Relaxed crystal structures

ZrSn (Cmcm), relaxed in r2SCAN:
{"group": "Cmcm", "cell": {"a": 4.09, "b": 10.738, "c": 4.217}, "sites": [["Zr", "4c", 0, 0.131, 0.25], ["Sn", "4c", 0, 0.4002, 0.25]]}

ZrIn (Cmcm), relaxed in r2SCAN:
{"group": "Cmcm", "cell": {"a": 3.425, "b": 11.757, "c": 4.5}, "sites": [["Zr", "4c", 0, 0.1707, 0.25], ["In", "4c", 0, 0.425, 0.25]]}

ZrGa (Cmcm), relaxed in r2SCAN:
{"group": "Cmcm", "cell": {"a": 3.942, "b": 10.217, "c": 3.823}, "sites": [["Zr", "4c", 0, 0.1428, 0.25], ["Ga", "4c", 0, 0.4192, 0.25]]}

ZrSb (Cmcm), relaxed in r2SCAN:
{"group": "Cmcm", "cell": {"a": 3.763, "b": 10.602, "c": 4.825}, "sites": [["Zr", "4c", 0, 0.107, 0.25], ["Sb", "4c", 0, 0.3869, 0.25]]}

ZrIn (Cmcm), relaxed in PBEsol:
{"group": "Cmcm", "cell": {"a": 3.376, "b": 11.66, "c": 4.467}, "sites": [["Zr", "4c", 0, 0.1712, 0.25], ["In", "4c", 0, 0.4252, 0.25]]}

ZrCd (Cmcm), relaxed in PBEsol:
{"group": "Cmcm", "cell": {"a": 3.021, "b": 18.993, "c": 3.024}, "sites": [["Zr", "4c", 0, 0.1904, 0.25], ["Cd", "4c", 0, 0.4339, 0.25]]}

ZrPb (Cmcm), relaxed in r2SCAN:
{"group": "Cmcm", "cell": {"a": 3.222, "b": 11.352, "c": 5.335}, "sites": [["Zr", "4c", 0, 0.1278, 0.25], ["Pb", "4c", 0, 0.3896, 0.25]]}

ZrTl (Cmcm), relaxed in r2SCAN:
{"group": "Cmcm", "cell": {"a": 3.45, "b": 12.043, "c": 4.506}, "sites": [["Zr", "4c", 0, 0.1729, 0.25], ["Tl", "4c", 0, 0.4212, 0.25]]}

ZrAs (Cmcm), relaxed in r2SCAN:
{"group": "Cmcm", "cell": {"a": 3.504, "b": 9.815, "c": 4.579}, "sites": [["Zr", "4c", 0, 0.1194, 0.25], ["As", "4c", 0, 0.3975, 0.25]]}
